Relaxed structures from a DFT study of Ti on Si's site at the C core of the basal 90° Shockley partial in SiC (P63mc)

They can include metastable forms and reference structures, such as a clean host or a free molecule. Learned potentials proposed many of the starting structures, and made any amorphous part.

The defect in the dipole's cell (C448Si447Ti, charge -1, net moment 1 μB), relaxed in r2SCAN:
896
Lattice="19.5304 -20.1947 -1.4829 17.7455 20.1947 1.5496 0 0 12.3107" pbc="T T T"
C 7.025 -2.965 -0.093
Si 5.327 -2.25 -0.081
C 19.102 -17.972 -0.023
Si 20.904 -17.35 -0.019
C 20.985 -15.453 0.002
C 15.689 -15.426 -0.01
Si 17.464 -14.803 -0.001
Si 22.78 -14.831 0.01
C 17.5 -12.909 0.017
C 22.816 -12.922 0.03
Si 15.737 -12.277 0.016
Si 21.044 -12.288 0.027
C 10.429 -10.416 0.021
C 15.737 -10.398 0.031
C 21.053 -10.392 0.042
Si 13.963 -9.779 0.03
Si 19.273 -9.761 0.04
C 8.649 -7.951 0.006
C 13.943 -7.902 0.044
Si 10.42 -7.35 0.033
C 31.811 -5.317 0.03
Si 6.943 -4.84 -0.039
Si 28.179 -4.576 0.037
C 33.733 -2.812 0
C 28.169 -2.601 0.003
Si 31.966 -2.15 -0.018
Si 26.39 -12.314 0.05
C 26.4 -10.394 0.055
Si 24.62 -9.748 0.052
C 19.251 -7.865 0.056
C 24.616 -7.83 0.065
C 29.973 -7.823 0.053
Si 15.697 -7.259 0.053
Si 21.023 -7.232 0.063
Si 26.4 -7.178 0.067
C 10.412 -5.504 0.051
C 15.647 -5.377 0.073
C 20.97 -5.34 0.082
C 26.384 -5.256 0.08
Si 12.137 -4.807 0.064
Si 17.393 -4.728 0.08
Si 22.738 -4.694 0.092
C 12.08 -2.929 0.094
C 17.282 -2.837 0.102
C 22.623 -2.8 0.121
Si 10.311 -2.348 0.085
Si 15.484 -2.219 0.105
Si 20.795 -2.188 0.111
Si 26.226 -2.076 0.131
C 15.267 -0.335 0.13
C 20.58 -0.305 0.13
Si 18.772 0.321 0.116
C 10.033 -0.513 0.169
Si 13.432 0.273 0.156
Si 24.048 0.368 0.191
C 25.842 -0.221 0.299
C 29.62 -0.195 1.305
C 7.836 -0.603 1.443
C 2.9 -0.321 1.445
Si 4.739 0.272 1.399
Si 31.41 0.385 1.429
Si 18.246 -17.335 1.517
C 23.656 -15.471 1.547
C 18.329 -15.443 1.535
Si 14.834 -14.778 1.532
Si 20.113 -14.815 1.543
Si 7.769 -7.341 1.537
C 7.778 -5.484 1.524
C 4.431 -2.889 1.473
C 30.997 -2.759 1.534
Si 7.824 -2.407 1.502
Si 2.71 -2.216 1.469
Si 34.668 -2.186 1.533
Si 29.208 -2.051 1.502
C 34.875 -0.293 1.496
Si 36.68 0.33 1.513
C 4.941 2.177 1.458
C 31.586 2.274 1.502
Si 6.788 2.774 1.466
Si 33.361 2.881 1.518
Si 28.167 3.02 1.526
C 6.818 4.691 1.515
C 28.18 4.868 1.541
Si 29.949 5.45 1.54
Si 10.43 10.439 1.544
C 15.799 12.309 1.533
C 21.101 12.282 1.539
Si 17.585 12.93 1.531
Si 22.875 12.891 1.539
Si 12.242 12.975 1.53
C 17.643 14.822 1.513
C 22.913 14.766 1.518
Si 14.098 15.484 1.508
Si 19.436 15.45 1.51
C 19.551 17.345 1.484
Si 17.81 17.994 1.482
C 14.857 -12.895 1.551
C 20.152 -12.914 1.562
C 25.487 -12.937 1.585
Si 13.092 -12.272 1.55
Si 18.384 -12.284 1.56
Si 23.713 -12.294 1.575
C 13.088 -10.406 1.564
C 18.389 -10.395 1.575
C 23.725 -10.387 1.587
Si 11.313 -9.804 1.562
Si 16.614 -9.765 1.573
Si 21.943 -9.755 1.585
Si 27.292 -9.747 1.597
C 11.302 -7.944 1.57
C 16.59 -7.877 1.589
C 21.929 -7.851 1.6
C 27.296 -7.817 1.603
Si 13.053 -7.293 1.583
Si 18.353 -7.243 1.597
Si 23.707 -7.21 1.606
Si 29.08 -7.17 1.591
C 13.017 -5.42 1.603
C 18.297 -5.356 1.616
C 23.666 -5.311 1.625
C 29.092 -5.235 1.578
Si 9.538 -4.882 1.579
Si 14.749 -4.749 1.613
Si 20.055 -4.714 1.624
Si 30.924 -4.66 1.566
Si 25.446 -4.646 1.63
C 9.543 -3.034 1.619
C 14.647 -2.858 1.638
C 19.937 -2.822 1.647
Si 12.853 -2.254 1.644
Si 18.127 -2.202 1.642
C 10.497 2.097 1.625
C 15.94 2.201 1.632
C 21.251 2.228 1.638
C 26.431 2.389 1.637
Si 12.295 2.761 1.627
Si 17.701 2.835 1.628
Si 22.988 2.876 1.641
C 12.239 4.672 1.593
C 17.617 4.725 1.604
C 22.923 4.759 1.608
Si 8.63 5.289 1.557
Si 14.02 5.328 1.595
Si 19.38 5.363 1.602
Si 24.665 5.43 1.595
C 8.638 7.225 1.554
C 13.994 7.239 1.574
C 19.341 7.256 1.581
C 24.644 7.299 1.577
C 29.955 7.319 1.559
Si 12.206 7.866 1.567
Si 17.559 7.878 1.576
Si 22.87 7.894 1.578
Si 28.181 7.922 1.561
C 12.208 9.78 1.551
C 17.551 9.769 1.557
C 22.858 9.765 1.563
Si 15.777 10.406 1.551
Si 21.09 10.397 1.557
Si 26.398 10.382 1.565
C 25.352 -2.746 1.667
Si 23.488 -2.157 1.664
C 12.55 -0.378 1.714
C 17.925 -0.317 1.655
C 23.221 -0.28 1.716
Si 10.617 0.181 1.749
Si 16.107 0.307 1.661
Si 21.421 0.337 1.673
Si 26.625 0.544 1.881
Si 28.832 0.548 2.808
Si 7.292 0.233 2.918
C 6.974 -3.018 3.038
Si 5.303 -2.263 3.016
C 5.485 -0.362 2.984
C 32.235 -0.263 2.982
Si 2.055 0.317 2.986
Si 34.034 0.348 3.03
C 7.644 2.117 3.021
C 2.236 2.21 3.003
C 29.009 2.394 3.043
Si 4.056 2.821 2.999
Si 30.768 2.943 3.047
Si 5.929 5.34 3.047
Si 16.778 15.464 3.048
C 16.891 17.361 3.025
C 19.1 -17.971 3.057
Si 20.901 -17.348 3.062
C 20.983 -15.452 3.081
C 15.689 -15.426 3.068
Si 17.464 -14.803 3.076
Si 22.777 -14.829 3.089
C 17.5 -12.909 3.095
C 22.815 -12.921 3.109
Si 15.737 -12.277 3.093
Si 21.043 -12.288 3.105
Si 26.389 -12.313 3.129
C 10.429 -10.416 3.098
C 15.736 -10.398 3.108
C 21.053 -10.391 3.12
C 26.4 -10.393 3.133
Si 13.963 -9.778 3.106
Si 19.273 -9.761 3.118
Si 24.62 -9.748 3.13
C 8.648 -7.95 3.082
C 13.942 -7.9 3.119
C 19.252 -7.865 3.133
C 24.616 -7.83 3.143
C 29.973 -7.824 3.131
Si 10.417 -7.345 3.104
Si 15.696 -7.258 3.129
Si 21.023 -7.231 3.141
Si 26.4 -7.177 3.145
C 10.405 -5.494 3.119
C 15.645 -5.375 3.148
C 31.811 -5.317 3.108
Si 6.922 -4.868 3.062
Si 12.132 -4.808 3.143
Si 28.179 -4.576 3.115
C 33.733 -2.812 3.077
C 28.169 -2.601 3.08
Si 31.966 -2.15 3.059
C 34.204 2.238 3.055
Si 9.526 2.677 3.131
C 9.522 4.623 3.113
C 14.937 4.708 3.139
C 20.278 4.736 3.146
C 25.547 4.83 3.134
C 30.813 4.816 3.074
Si 11.317 5.291 3.123
Si 16.709 5.35 3.137
Si 22.032 5.381 3.142
Si 27.302 5.466 3.09
C 11.31 7.22 3.106
C 16.672 7.25 3.117
C 21.997 7.266 3.12
C 27.296 7.325 3.098
Si 9.531 7.866 3.093
Si 14.885 7.871 3.111
Si 20.221 7.882 3.117
Si 25.521 7.913 3.111
C 9.538 9.791 3.084
C 14.883 9.771 3.093
C 20.208 9.765 3.098
C 25.512 9.772 3.105
Si 13.106 10.417 3.087
Si 18.438 10.402 3.093
Si 23.74 10.387 3.099
C 13.126 12.329 3.072
C 18.456 12.296 3.074
C 23.741 12.26 3.083
Si 14.92 12.944 3.068
Si 20.234 12.916 3.073
C 14.974 14.84 3.05
C 20.286 14.802 3.054
Si 22.07 15.418 3.054
C 20.97 -5.34 3.159
C 26.384 -5.256 3.158
Si 17.391 -4.727 3.156
Si 22.739 -4.694 3.169
C 12.068 -2.925 3.18
C 17.277 -2.835 3.177
C 22.623 -2.8 3.198
Si 10.295 -2.385 3.198
Si 15.476 -2.218 3.178
Si 20.795 -2.188 3.188
Si 26.226 -2.076 3.208
C 15.247 -0.334 3.201
C 20.58 -0.304 3.207
Si 13.402 0.273 3.229
Si 18.773 0.322 3.191
C 13.242 2.169 3.175
C 18.608 2.214 3.17
C 23.869 2.259 3.186
Si 15.015 2.813 3.165
Si 20.358 2.85 3.171
Si 25.571 2.97 3.173
Si 24.049 0.369 3.268
C 25.843 -0.221 3.376
C 9.842 -0.555 3.461
C 8.258 -0.552 4.236
C 29.62 -0.195 4.382
Si 7.871 -2.39 4.535
C 2.879 -0.32 4.537
Si 4.686 0.296 4.517
Si 31.41 0.385 4.506
C 4.917 2.19 4.547
C 17.989 19.889 4.54
Si 18.245 -17.334 4.597
C 23.653 -15.467 4.629
C 18.328 -15.442 4.614
Si 14.834 -14.777 4.609
Si 20.112 -14.814 4.622
C 14.857 -12.895 4.628
C 20.152 -12.914 4.64
Si 13.092 -12.272 4.628
Si 18.384 -12.284 4.637
C 13.088 -10.406 4.641
Si 11.313 -9.804 4.637
C 11.301 -7.942 4.643
Si 7.768 -7.354 4.619
C 7.779 -5.505 4.606
Si 30.924 -4.66 4.644
C 4.414 -2.886 4.559
C 30.997 -2.759 4.611
Si 2.695 -2.217 4.556
Si 34.666 -2.186 4.612
Si 29.208 -2.051 4.58
C 34.872 -0.293 4.577
Si 36.675 0.331 4.595
C 31.586 2.274 4.579
Si 6.759 2.786 4.552
Si 33.361 2.881 4.595
Si 28.167 3.02 4.603
C 6.812 4.691 4.591
C 28.18 4.867 4.618
Si 8.624 5.286 4.638
Si 29.949 5.45 4.618
C 8.636 7.222 4.632
C 29.955 7.319 4.636
Si 12.204 7.862 4.643
Si 28.18 7.922 4.638
C 12.207 9.778 4.627
C 17.551 9.769 4.635
C 22.857 9.764 4.64
Si 10.43 10.439 4.622
Si 15.777 10.406 4.628
Si 21.088 10.394 4.635
Si 26.398 10.382 4.641
C 15.799 12.308 4.61
C 21.096 12.277 4.617
Si 17.584 12.93 4.609
Si 22.868 12.881 4.619
Si 12.242 12.975 4.608
C 22.898 14.749 4.602
C 17.641 14.822 4.591
Si 19.433 15.45 4.589
Si 14.098 15.484 4.586
C 19.546 17.345 4.565
Si 17.805 17.994 4.561
C 25.487 -12.939 4.663
Si 23.712 -12.294 4.653
C 18.389 -10.395 4.652
C 23.725 -10.388 4.665
Si 16.614 -9.765 4.65
Si 21.943 -9.755 4.663
Si 27.292 -9.746 4.674
C 16.59 -7.876 4.665
C 21.929 -7.851 4.677
C 27.296 -7.817 4.68
Si 13.053 -7.295 4.658
Si 18.353 -7.243 4.673
Si 23.707 -7.21 4.684
Si 29.08 -7.17 4.668
C 13.018 -5.423 4.677
C 18.297 -5.356 4.691
C 23.666 -5.311 4.702
C 29.092 -5.235 4.656
Si 9.538 -4.911 4.665
Si 14.751 -4.751 4.689
Si 20.055 -4.714 4.701
Si 25.446 -4.646 4.707
C 9.549 -3.081 4.718
C 14.65 -2.86 4.714
C 19.937 -2.822 4.722
C 25.353 -2.746 4.744
Si 12.86 -2.259 4.726
Si 18.127 -2.202 4.716
Si 23.489 -2.158 4.742
C 17.924 -0.317 4.728
Si 16.105 0.307 4.73
Si 21.422 0.337 4.75
C 10.502 2.087 4.707
C 15.941 2.201 4.707
C 21.252 2.228 4.715
C 26.431 2.389 4.714
Si 12.298 2.764 4.702
Si 17.702 2.835 4.704
Si 22.989 2.876 4.718
C 12.236 4.671 4.67
C 17.617 4.725 4.681
C 22.923 4.759 4.685
Si 14.019 5.328 4.671
Si 19.38 5.363 4.68
Si 24.665 5.43 4.672
C 13.993 7.238 4.651
C 19.341 7.256 4.658
C 24.644 7.299 4.654
Si 17.559 7.878 4.653
Si 22.87 7.894 4.655
C 12.563 -0.379 4.798
C 23.222 -0.28 4.793
Si 10.676 0.184 4.907
Si 26.625 0.544 4.958
Si 7.477 0.212 5.849
Si 28.832 0.548 5.885
C 5.599 -0.36 5.998
C 19.099 -17.97 6.136
Si 20.9 -17.346 6.144
C 15.689 -15.425 6.146
Si 6.933 -4.854 6.129
C 7.005 -2.983 6.087
Si 5.325 -2.256 6.077
Si 31.965 -2.15 6.138
C 32.233 -0.263 6.06
Si 2.05 0.32 6.076
Si 34.032 0.348 6.109
C 7.676 2.113 6.068
C 2.231 2.214 6.086
C 34.204 2.238 6.134
C 29.009 2.394 6.121
Si 4.048 2.829 6.087
Si 30.768 2.943 6.125
Si 5.928 5.339 6.129
C 13.126 12.329 6.149
Si 14.919 12.944 6.146
C 14.973 14.84 6.128
C 20.282 14.801 6.134
Si 22.063 15.416 6.134
Si 16.777 15.464 6.127
C 16.889 17.361 6.105
C 20.982 -15.45 6.16
Si 17.464 -14.803 6.154
Si 22.777 -14.828 6.17
C 17.5 -12.909 6.173
C 22.814 -12.92 6.188
Si 15.737 -12.277 6.171
Si 21.042 -12.287 6.183
Si 26.39 -12.313 6.207
C 10.43 -10.418 6.174
C 15.737 -10.398 6.185
C 21.052 -10.391 6.197
C 26.4 -10.393 6.211
Si 13.964 -9.78 6.182
Si 19.273 -9.761 6.195
Si 24.62 -9.748 6.208
C 8.65 -7.958 6.161
C 13.943 -7.903 6.194
C 19.251 -7.865 6.21
C 24.616 -7.83 6.22
C 29.973 -7.823 6.208
Si 10.421 -7.356 6.184
Si 15.697 -7.26 6.205
Si 21.023 -7.232 6.218
Si 26.4 -7.177 6.222
C 10.413 -5.51 6.2
C 15.648 -5.377 6.223
C 20.97 -5.34 6.237
C 26.384 -5.256 6.236
C 31.811 -5.317 6.186
Si 12.14 -4.82 6.221
Si 17.394 -4.728 6.233
Si 22.739 -4.694 6.247
Si 28.179 -4.575 6.193
C 33.732 -2.812 6.156
C 28.169 -2.602 6.158
C 13.249 2.169 6.248
C 18.61 2.214 6.246
Si 9.544 2.687 6.208
Si 15.021 2.815 6.241
Si 20.359 2.85 6.248
C 9.528 4.627 6.192
C 14.938 4.709 6.215
C 20.278 4.736 6.223
C 25.547 4.83 6.212
C 30.813 4.815 6.152
Si 11.32 5.294 6.202
Si 16.711 5.351 6.214
Si 22.032 5.38 6.219
Si 27.302 5.465 6.168
C 11.311 7.221 6.184
C 16.673 7.251 6.194
C 21.997 7.265 6.198
C 27.296 7.325 6.176
Si 9.531 7.865 6.171
Si 14.885 7.871 6.188
Si 20.221 7.881 6.195
Si 25.521 7.912 6.188
C 9.538 9.791 6.161
C 14.883 9.771 6.17
C 20.207 9.764 6.177
C 25.512 9.771 6.182
Si 13.105 10.416 6.164
Si 18.438 10.401 6.17
Si 23.738 10.384 6.178
C 18.455 12.296 6.152
C 23.739 12.254 6.161
Si 20.232 12.915 6.152
C 12.088 -2.938 6.259
C 17.283 -2.837 6.252
C 22.623 -2.8 6.275
Si 10.321 -2.408 6.281
Si 15.486 -2.22 6.253
Si 20.796 -2.188 6.264
Si 26.226 -2.076 6.286
C 15.264 -0.335 6.274
C 20.582 -0.305 6.282
Si 13.431 0.274 6.306
Si 18.776 0.321 6.265
Si 24.049 0.368 6.346
C 23.868 2.259 6.264
Si 25.571 2.969 6.251
C 25.843 -0.221 6.454
C 9.907 -0.575 6.554
C 8.326 -0.557 7.24
C 29.619 -0.195 7.46
C 4.432 -2.878 7.626
Si 7.898 -2.385 7.602
Si 2.71 -2.215 7.628
C 2.928 -0.32 7.598
Si 4.765 0.289 7.569
Si 31.409 0.385 7.585
C 4.937 2.184 7.615
Si 6.779 2.77 7.619
C 19.542 17.345 7.648
Si 17.802 17.994 7.643
C 17.988 19.89 7.624
Si 18.244 -17.334 7.675
C 23.659 -15.473 7.705
C 18.327 -15.441 7.692
Si 14.834 -14.778 7.687
Si 20.111 -14.813 7.7
C 14.858 -12.895 7.706
C 20.151 -12.913 7.718
C 25.489 -12.942 7.738
Si 13.093 -12.273 7.705
Si 18.384 -12.284 7.715
Si 23.714 -12.296 7.731
C 13.09 -10.408 7.719
C 18.389 -10.395 7.73
C 23.726 -10.388 7.743
Si 11.314 -9.808 7.716
Si 16.614 -9.766 7.728
Si 21.943 -9.755 7.74
C 11.305 -7.949 7.722
C 16.589 -7.877 7.743
Si 7.769 -7.353 7.694
Si 13.057 -7.302 7.735
Si 29.08 -7.17 7.746
C 7.782 -5.502 7.677
C 29.092 -5.235 7.734
Si 9.545 -4.922 7.742
Si 30.923 -4.66 7.722
C 30.996 -2.759 7.689
Si 34.665 -2.186 7.69
Si 29.208 -2.051 7.658
C 34.87 -0.292 7.656
Si 36.674 0.332 7.675
C 31.585 2.274 7.657
Si 33.36 2.881 7.674
Si 28.167 3.02 7.681
C 6.82 4.681 7.662
C 12.241 4.673 7.747
C 28.18 4.867 7.696
Si 8.629 5.288 7.715
Si 14.023 5.33 7.748
Si 24.665 5.43 7.75
Si 29.949 5.45 7.695
C 8.637 7.223 7.709
C 13.994 7.24 7.729
C 19.341 7.256 7.736
C 24.644 7.299 7.731
C 29.955 7.319 7.713
Si 12.205 7.864 7.72
Si 17.56 7.878 7.731
Si 22.87 7.892 7.734
Si 28.181 7.921 7.716
C 12.208 9.779 7.705
C 17.551 9.769 7.712
C 22.857 9.762 7.719
Si 10.431 10.439 7.699
Si 15.777 10.406 7.706
Si 21.089 10.395 7.713
Si 26.399 10.378 7.72
C 15.799 12.308 7.688
C 21.099 12.279 7.694
Si 17.583 12.93 7.687
Si 22.872 12.884 7.696
Si 12.242 12.975 7.685
C 17.64 14.821 7.67
C 22.906 14.758 7.677
Si 19.431 15.449 7.669
Si 14.098 15.484 7.664
Si 27.292 -9.746 7.752
C 21.929 -7.851 7.755
C 27.296 -7.817 7.758
Si 18.352 -7.244 7.751
Si 23.707 -7.21 7.762
C 13.027 -5.433 7.753
C 18.298 -5.357 7.769
C 23.666 -5.311 7.78
Si 14.758 -4.755 7.766
Si 20.056 -4.715 7.779
Si 25.446 -4.646 7.785
C 9.566 -3.095 7.792
C 14.668 -2.864 7.789
C 19.94 -2.823 7.8
C 25.352 -2.746 7.822
Si 12.885 -2.267 7.802
Si 18.131 -2.203 7.793
Si 23.488 -2.158 7.819
C 17.934 -0.318 7.802
Si 16.123 0.307 7.803
Si 21.42 0.337 7.827
C 10.52 2.077 7.78
C 15.946 2.201 7.782
C 21.251 2.228 7.793
C 26.431 2.389 7.792
Si 12.309 2.765 7.778
Si 17.705 2.836 7.78
Si 22.988 2.875 7.796
C 17.619 4.726 7.758
C 22.923 4.759 7.763
Si 19.381 5.364 7.757
C 12.611 -0.383 7.868
C 23.221 -0.28 7.87
Si 10.744 0.163 7.985
Si 26.624 0.544 8.036
Si 7.535 0.208 8.906
Si 28.832 0.548 8.963
C 7.012 -2.99 9.147
C 5.647 -0.364 9.074
C 32.232 -0.263 9.138
Si 2.074 0.319 9.142
C 7.698 2.11 9.142
C 19.102 -17.971 9.211
Si 20.905 -17.349 9.217
C 20.984 -15.452 9.236
C 15.689 -15.425 9.224
Si 17.463 -14.803 9.232
Si 22.78 -14.831 9.245
Si 15.737 -12.277 9.249
C 8.65 -7.956 9.237
Si 6.937 -4.856 9.201
C 33.731 -2.813 9.234
C 28.168 -2.601 9.236
Si 5.341 -2.257 9.153
Si 31.965 -2.15 9.216
Si 34.031 0.348 9.187
C 2.242 2.212 9.159
C 34.203 2.239 9.212
C 29.008 2.394 9.199
Si 4.065 2.819 9.165
Si 30.767 2.943 9.203
C 30.813 4.815 9.23
Si 5.934 5.332 9.204
Si 27.302 5.465 9.246
Si 9.533 7.867 9.248
C 9.538 9.792 9.238
C 14.883 9.773 9.247
Si 13.106 10.417 9.241
Si 18.439 10.402 9.248
C 13.126 12.329 9.226
C 18.457 12.297 9.229
C 23.74 12.254 9.238
Si 14.92 12.944 9.224
Si 20.235 12.917 9.229
C 14.973 14.84 9.206
C 20.287 14.804 9.21
Si 22.07 15.421 9.209
Si 16.776 15.464 9.205
C 16.887 17.361 9.184
C 17.5 -12.909 9.251
C 22.816 -12.922 9.264
Si 21.043 -12.288 9.261
Si 26.391 -12.314 9.283
C 10.431 -10.418 9.253
C 15.737 -10.398 9.264
C 21.053 -10.392 9.275
C 26.4 -10.394 9.288
Si 13.964 -9.78 9.262
Si 19.273 -9.761 9.273
Si 24.62 -9.748 9.285
C 13.943 -7.903 9.276
C 19.251 -7.865 9.288
C 24.616 -7.83 9.298
C 29.973 -7.823 9.286
Si 10.423 -7.36 9.261
Si 15.697 -7.26 9.284
Si 21.023 -7.232 9.296
Si 26.4 -7.177 9.3
C 10.422 -5.517 9.276
C 15.649 -5.379 9.303
C 20.97 -5.34 9.315
C 26.384 -5.256 9.313
C 31.811 -5.317 9.264
Si 12.153 -4.831 9.297
Si 17.396 -4.729 9.312
Si 22.738 -4.694 9.325
Si 28.179 -4.575 9.27
C 12.123 -2.96 9.328
C 17.288 -2.838 9.331
Si 10.369 -2.435 9.341
Si 15.495 -2.221 9.332
Si 20.795 -2.188 9.343
C 15.293 -0.336 9.345
Si 18.774 0.321 9.346
C 13.263 2.172 9.322
C 18.608 2.214 9.325
C 23.868 2.259 9.342
Si 9.563 2.693 9.28
Si 15.028 2.819 9.317
Si 20.358 2.85 9.327
Si 25.571 2.969 9.328
C 9.534 4.632 9.265
C 14.943 4.712 9.292
C 20.278 4.736 9.301
C 25.547 4.83 9.29
Si 11.325 5.298 9.278
Si 16.713 5.353 9.292
Si 22.032 5.38 9.298
C 11.314 7.224 9.261
C 16.675 7.252 9.272
C 21.997 7.265 9.276
C 27.297 7.325 9.254
Si 14.887 7.873 9.265
Si 20.221 7.882 9.272
Si 25.521 7.911 9.267
C 20.208 9.765 9.255
C 25.512 9.769 9.26
Si 23.739 10.383 9.255
C 22.623 -2.8 9.353
Si 26.225 -2.076 9.364
C 20.58 -0.305 9.362
Si 13.478 0.277 9.372
Si 24.048 0.368 9.424
C 25.842 -0.221 9.532
C 10.007 -0.616 9.569
C 8.509 -0.619 10.175
C 29.619 -0.195 10.538
Si 7.936 -2.389 10.642
C 4.435 -2.886 10.695
Si 2.717 -2.214 10.7
Si 29.208 -2.051 10.735
C 2.93 -0.32 10.665
C 34.875 -0.292 10.73
Si 4.79 0.277 10.658
Si 36.681 0.331 10.747
Si 31.409 0.385 10.663
C 4.954 2.178 10.694
C 31.585 2.274 10.735
Si 6.802 2.76 10.71
C 6.826 4.682 10.737
C 17.642 14.822 10.746
Si 14.098 15.484 10.742
Si 19.435 15.451 10.745
C 19.549 17.346 10.72
Si 17.808 17.995 10.717
C 18.001 19.89 10.692
Si 18.246 -17.335 10.75
C 23.66 -15.474 10.78
C 18.328 -15.442 10.769
Si 14.834 -14.777 10.765
Si 20.112 -14.815 10.776
C 14.858 -12.895 10.784
C 20.152 -12.914 10.795
C 25.49 -12.942 10.815
Si 13.092 -12.272 10.784
Si 18.384 -12.284 10.793
Si 23.715 -12.296 10.807
C 13.089 -10.407 10.797
C 18.389 -10.395 10.808
C 23.726 -10.389 10.82
Si 11.314 -9.806 10.796
Si 16.614 -9.766 10.806
Si 21.943 -9.756 10.818
Si 27.292 -9.746 10.83
C 11.303 -7.946 10.805
C 16.589 -7.877 10.822
C 21.929 -7.851 10.833
C 27.296 -7.817 10.836
Si 7.769 -7.35 10.77
Si 13.055 -7.299 10.818
Si 18.352 -7.244 10.83
Si 23.707 -7.21 10.839
Si 29.08 -7.17 10.824
C 7.785 -5.499 10.751
C 13.025 -5.43 10.839
C 18.297 -5.357 10.849
C 29.092 -5.235 10.811
Si 9.552 -4.922 10.816
Si 14.757 -4.754 10.846
Si 30.923 -4.66 10.799
C 9.588 -3.107 10.85
C 30.996 -2.759 10.767
Si 34.668 -2.186 10.766
C 10.536 2.097 10.841
Si 33.36 2.881 10.751
Si 28.167 3.02 10.759
C 12.249 4.681 10.823
C 17.618 4.725 10.836
C 22.923 4.759 10.841
C 28.18 4.868 10.774
Si 8.634 5.291 10.791
Si 14.027 5.334 10.825
Si 19.381 5.364 10.835
Si 24.665 5.43 10.828
Si 29.949 5.45 10.773
C 8.639 7.226 10.785
C 13.997 7.242 10.806
C 19.341 7.256 10.814
C 24.644 7.299 10.81
C 29.955 7.319 10.791
Si 12.208 7.868 10.798
Si 17.56 7.878 10.809
Si 22.87 7.893 10.812
Si 28.181 7.921 10.794
C 12.209 9.782 10.782
C 17.551 9.77 10.79
C 22.857 9.763 10.796
Si 10.431 10.44 10.777
Si 15.777 10.407 10.784
Si 21.09 10.395 10.79
Si 26.399 10.379 10.797
C 15.799 12.309 10.766
C 21.1 12.28 10.771
Si 17.585 12.93 10.765
Si 22.873 12.885 10.772
Si 12.242 12.975 10.763
C 22.909 14.757 10.751
C 23.666 -5.311 10.858
Si 20.055 -4.715 10.857
Si 25.446 -4.646 10.863
C 14.67 -2.865 10.87
C 19.938 -2.822 10.88
C 25.352 -2.746 10.9
Si 12.888 -2.262 10.877
Si 18.129 -2.203 10.875
Si 23.488 -2.158 10.897
C 12.669 -0.375 10.912
C 17.929 -0.318 10.887
C 23.221 -0.28 10.949
Si 16.114 0.306 10.891
Si 21.42 0.337 10.906
C 15.942 2.201 10.864
C 21.251 2.228 10.871
C 26.431 2.389 10.87
Si 12.317 2.775 10.85
Si 17.702 2.835 10.861
Si 22.988 2.875 10.874
Si 10.827 0.184 10.992
Si 26.624 0.544 11.114
Ti 7.782 0.155 12.025
Si 28.832 0.548 12.041
C 5.559 -0.403 12.179
C 32.234 -0.263 12.215
Si 2.073 0.314 12.213
C 2.243 2.209 12.233
Si 4.066 2.816 12.236
Si 34.034 0.348 12.263
C 7.738 2.213 12.255
C 34.204 2.238 12.288
C 29.008 2.394 12.276
Si 30.767 2.943 12.281
C 9.551 4.655 12.341
C 30.813 4.816 12.307
Si 5.936 5.331 12.28
Si 27.302 5.466 12.324
C 11.319 7.231 12.338
C 27.296 7.325 12.332
Si 9.534 7.867 12.326
Si 14.886 7.872 12.344
Si 25.521 7.912 12.345
C 9.539 9.792 12.316
C 14.883 9.772 12.326
C 20.208 9.765 12.332
C 25.512 9.771 12.338
Si 13.106 10.417 12.32
Si 18.439 10.402 12.326
Si 23.739 10.386 12.333
C 13.126 12.329 12.305
C 18.457 12.297 12.307
C 23.741 12.257 12.315
Si 14.92 12.944 12.302
Si 20.235 12.917 12.306
C 14.974 14.84 12.284
C 20.288 14.803 12.286
Si 22.072 15.421 12.282
Si 16.778 15.464 12.281
C 16.891 17.361 12.259
C 13.246 2.17 12.408
C 18.608 2.214 12.404
C 23.868 2.259 12.419
Si 9.572 2.722 12.353
Si 15.018 2.815 12.399
Si 20.358 2.85 12.405
Si 25.571 2.97 12.406
C 14.939 4.709 12.371
C 20.278 4.736 12.379
C 25.547 4.831 12.368
Si 11.332 5.308 12.355
Si 16.711 5.351 12.371
Si 22.032 5.38 12.376
C 16.673 7.251 12.35
C 21.997 7.266 12.354
Si 20.221 7.882 12.35
C 18 19.889 13.767
